Relaxed structures from a DFT study of the gas-phase ligand exchange Ru(C2H5)Cp(CO)2 + AlH(CH3)2 → RuHCp(CO)2 + Al(C2H5)(CH3)2

They can include metastable forms and fragments. Learned potentials proposed many of the starting structures.

The products' complex (1 Al, 11 C, 17 H, 2 O and 1 Ru atoms, singlet), relaxed in ωB97X-D3(BJ):
32
pbc="F F F"
Ru -0.847 0.779 0.912
C 1.213 -2.551 0.103
H 1.881 -2.427 0.975
H 1.78 -3.198 -0.597
C -0.071 -3.278 0.523
H 0.111 -4.294 0.917
H -0.775 -3.381 -0.321
H -0.609 -2.727 1.313
C -1.916 2.21 -0.409
H -2.739 1.936 -1.067
C -0.527 2.227 -0.757
H -0.103 1.917 -1.711
C 0.209 2.677 0.371
H 1.291 2.784 0.42
C -0.724 2.972 1.427
H -0.476 3.358 2.414
C -2.026 2.685 0.94
H -2.954 2.796 1.502
C -2.173 -0.311 1.679
O -3.004 -0.951 2.13
C 0.471 0.055 2.051
O 1.273 -0.321 2.77
Al 0.967 -0.847 -0.868
C 0.034 -0.979 -2.607
H 0.71 -1.434 -3.354
H -0.86 -1.626 -2.554
H -0.291 -0.012 -3.028
C 2.478 0.426 -0.773
H 2.788 0.68 0.256
H 3.351 -0.064 -1.243
H 2.325 1.37 -1.325
H -0.785 -0.47 -0.088

The reactants' complex (1 Al, 11 C, 17 H, 2 O and 1 Ru atoms, singlet), relaxed in ωB97X-D3(BJ):
32
pbc="F F F"
Ru -0.728 0.774 0.736
C 1.376 0.547 0.343
H 1.545 -0.301 -0.335
H 1.771 1.43 -0.179
C 2.193 0.284 1.61
H 1.865 -0.629 2.132
H 3.262 0.148 1.365
H 2.131 1.111 2.335
C -1.059 -0.61 2.452
H -0.454 -0.596 3.358
C -2.271 0.14 2.229
H -2.731 0.833 2.932
C -2.756 -0.184 0.938
H -3.654 0.216 0.467
C -1.856 -1.137 0.35
H -1.988 -1.616 -0.617
C -0.825 -1.405 1.296
H 0.017 -2.078 1.137
C -1.083 1.891 -0.733
O -1.378 2.644 -1.543
C -0.141 2.295 1.654
O 0.207 3.216 2.235
Al -0.063 -0.428 -2.139
C 0.536 -2.272 -1.785
H -0.208 -2.931 -1.308
H 1.472 -2.343 -1.206
H 0.753 -2.72 -2.774
C 1.221 0.814 -2.946
H 2.263 0.596 -2.662
H 1.154 0.7 -4.044
H 1.028 1.878 -2.734
H -1.599 -0.264 -2.564
